Relaxed structures from a DFT study of these cases:
- a Ge dangling bond (backed by two Ge and one O) with added F near the interface of Al2O3 on Ge(001)
- a Ge dangling bond (backed by two Ge and one O) near the interface of Al2O3 on Ge(001)

They can include metastable forms and reference structures, such as a clean host or a free molecule. Learned potentials proposed many of the starting structures, and made any amorphous part.

A periodic cell (Al52FGe96H3O90), relaxed in HSE06:
242
Lattice="11.3521 0 0 0 11.3521 0 0.9681 0.4424 29.8057" pbc="T T T"
O 6.46 0.133 0.042
O 8.491 8.757 0.064
Ge 4.889 10.796 0.446
Ge 1.986 1.972 0.574
Ge 4.299 4.223 0.551
Ge 7.526 1.396 0.738
Ge 10.555 4.944 0.721
Ge 1.104 6.542 0.805
Ge 7.425 7.481 0.806
Ge 9.839 9.729 0.876
Ge 5.187 8.384 1.042
Ge 5.968 2.939 1.895
Ge 0.204 3.058 1.93
Ge 3.284 0.422 2.04
Ge 0.222 8.48 2.046
Ge 2.966 5.651 2.086
Ge 8.832 5.932 2.139
Ge 8.724 11.37 2.288
Ge 4.416 7.296 3.202
Ge 1.704 10.142 3.241
Ge 7.327 4.43 3.347
Ge 7.104 9.812 3.305
Ge 10.242 1.55 3.405
Ge 1.644 4.246 3.539
Ge 4.669 1.658 3.572
Ge 10.188 7.286 3.655
Ge 5.93 5.928 4.705
Ge 3.092 8.719 4.722
Ge 6.037 0.08 4.838
Ge 0.34 0.168 4.803
Ge 8.776 2.994 4.785
Ge 0.278 5.772 4.909
Ge 8.701 8.756 4.888
Ge 3.147 2.971 4.954
Ge 7.39 1.56 6.25
Ge 4.551 4.507 6.229
Ge 1.709 7.274 6.221
Ge 4.524 10.091 6.215
Ge 10.21 10.128 6.238
Ge 1.725 1.529 6.317
Ge 10.179 4.377 6.272
Ge 7.353 7.251 6.256
Ge 5.959 3.022 7.63
Ge 0.261 8.673 7.64
Ge 8.826 0.186 7.69
Ge 0.263 2.973 7.678
Ge 8.771 5.813 7.666
Ge 3.123 5.873 7.669
Ge 5.926 8.674 7.653
Ge 3.139 11.458 7.698
Ge 4.553 1.577 9.082
Ge 10.224 1.581 9.13
Ge 1.695 4.42 9.079
Ge 7.385 4.391 9.086
Ge 10.198 7.241 9.089
Ge 4.532 7.274 9.094
Ge 1.687 10.063 9.077
Ge 7.371 10.091 9.076
Ge 5.999 0.186 10.525
Ge 3.08 2.953 10.5
Ge 8.788 2.984 10.53
Ge 5.974 5.841 10.455
Ge 11.635 5.833 10.527
Ge 3.086 8.658 10.496
Ge 8.774 8.663 10.515
Ge 11.665 11.505 10.492
Ge 4.55 4.408 11.811
Ge 10.241 4.362 11.942
Ge 7.342 7.224 11.945
Ge 4.501 10.1 11.861
Ge 10.22 10.125 11.876
Ge 1.677 1.535 11.998
Ge 7.427 1.575 12.011
Ge 1.686 7.283 11.97
Ge 3.161 5.784 13.25
Ge 5.924 3.056 13.3
Ge 8.818 5.79 13.322
Ge 5.861 8.681 13.291
Ge 11.614 8.781 13.349
Ge 3.134 11.447 13.387
Ge 8.945 11.524 13.409
Ge 11.539 2.874 13.451
Ge 1.79 4.318 14.638
Ge 7.35 10.098 14.595
Ge 4.643 1.508 14.719
Ge 4.469 7.213 14.744
Ge 10.181 7.32 14.682
Ge 7.443 4.328 14.774
Ge 1.647 10.158 14.916
Ge 10.122 1.624 15.15
Ge 11.762 5.9 15.829
Ge 6.45 0.51 15.967
Ge 6.254 6.062 15.991
Ge 8.544 8.581 16.033
Ge 3.096 2.794 16.103
Ge 2.78 8.359 16.157
Ge 7.935 2.481 16.375
Ge 0.573 0.432 16.563
O 7.45 7.248 16.671
O 1.503 7.061 16.821
H 11.041 5.226 17.013
O 1.766 1.901 17.082
O 6.378 3.131 17.384
O 9.093 9.488 17.387
H 5.948 11.512 17.356
O 3.597 9.108 17.47
O 3.577 3.536 17.646
O 5.783 5.839 17.719
O 8.706 2.323 18.055
O 11.714 10.979 18.073
O 6.482 9.146 18.215
Al 5.255 4.212 18.399
Al 6.606 7.34 18.545
Al 1.846 3.131 18.573
Al 0.987 6.741 18.583
Al 4.788 9.163 18.694
O 1.685 5.074 18.808
Al 7.05 2.39 18.977
O 11.415 3.044 18.98
Al 8.354 9.352 18.995
O 5.794 1.243 19.221
O 1.261 8.307 19.186
O 10.75 6.188 19.331
O 8.143 7.557 19.396
Al 11.699 9.764 19.374
Al 9.868 2.209 19.533
O 5.065 7.662 19.576
O 6.603 3.925 19.739
O 4.367 4.757 19.829
O 10.067 9.143 19.837
O 4.461 10.374 19.936
Al 11.204 4.561 20.026
O 7.716 10.634 20.06
O 2.496 2.992 20.227
Al 6.032 11.267 20.228
O 8.117 1.866 20.343
Al 2.709 4.906 20.327
Al 9.788 7.415 20.332
O 10.276 0.683 20.552
O 9.77 3.721 20.675
O 1.367 10.677 20.693
Al 5.62 4.406 21.138
O 2.956 6.553 21.081
Al 3.103 10.454 21.095
O 1.065 4.941 21.277
Al 4.527 7.472 21.259
Al 8.565 11.646 21.343
Al 11.632 0.423 21.649
Al 8.408 3.101 21.6
O 5.652 6.104 21.704
O 11.167 7.345 21.716
O 8.776 6.958 21.834
Al 2.733 2.371 21.877
Al 1.396 6.584 21.921
O 3.452 0.629 22.027
O 3.517 8.964 22.009
O 6.254 11.483 22.007
O 4.572 3.278 22.07
O 6.241 8.483 22.128
O 0.979 1.873 22.328
O 7.272 4.201 22.338
Al 7.072 6.952 22.295
O 8.827 1.652 22.566
O 8.502 10.316 22.671
Al 4.904 0.57 23.08
Al 10.052 7.076 23.059
Al 6.758 9.851 23.107
O 11.284 10.865 23.152
O 2.59 3.217 23.509
O 1.709 6.669 23.583
Al 4.312 3.423 23.819
Al 3.859 9.033 23.763
Al 9.767 10.221 23.947
O 5.106 10.345 23.882
O 7.377 6.415 23.973
Al 0.908 2.665 24.054
Al 7.119 4.556 24.098
O 10.391 5.763 24.245
O 10.035 8.439 24.166
O 4.848 1.801 24.328
Al 8.887 1.805 24.279
O 10.311 2.87 24.426
O 4.424 7.572 24.424
O 7.394 2.734 24.547
O 5.312 4.741 24.539
Al 1.054 10.882 24.558
Al 12.139 5.896 24.735
O 2.585 9.969 24.65
O 7.131 9.092 24.839
O 9.053 11.531 24.979
O 1.323 1.202 25.052
O 0.887 4.21 25.193
Al 9.941 4.368 25.394
Al 4.909 6.304 25.446
Al 7.645 7.454 25.377
O 11.248 10.036 25.599
O 8.159 4.676 25.673
Al 10.748 8.235 25.93
Al 5.187 1.423 26.084
O 12.054 6.963 26.143
O 6.594 11.68 26.142
Al 7.323 3.183 26.298
Al 6.408 9.938 26.277
O 3.709 0.544 26.417
O 9.066 7.623 26.38
Al 3.234 10.122 26.368
O 6.334 6.895 26.511
O 2.763 3.071 26.717
O 3.775 5.856 26.732
Al 8.409 11.62 26.705
Al 2.118 1.41 26.75
O 5.696 2.932 26.821
O 8.533 2.09 26.874
Al 0.907 3.812 26.969
O 2.715 8.515 27.045
O 4.868 9.513 26.971
O 10.449 4.024 27.051
Al 2.177 6.812 27.288
O 7.904 9.912 27.327
O 1.713 10.955 27.258
O 11.928 2.133 27.471
Al 11.283 10.535 27.451
O 9.985 11.689 27.576
Al 3.441 4.342 27.66
O 10.731 8.865 27.655
Al 10.137 2.226 27.758
O 1.759 5.084 27.877
Al 9.006 8.631 27.926
Al 6.46 6.835 28.297
Al 3.907 8.642 28.442
F 5.202 11.638 28.69
O 8.087 7.361 28.849
O 6.033 5.295 28.928
O 2.799 7.201 29.002
Al 2.145 11.011 29.032
O 2.524 1.343 29.086
H 10.929 5.067 29.166
O 5.448 8.009 29.218
O 11.776 10.734 29.307
O 9.582 2.555 29.41
O 3.906 3.748 29.408
O 3.316 9.887 29.515
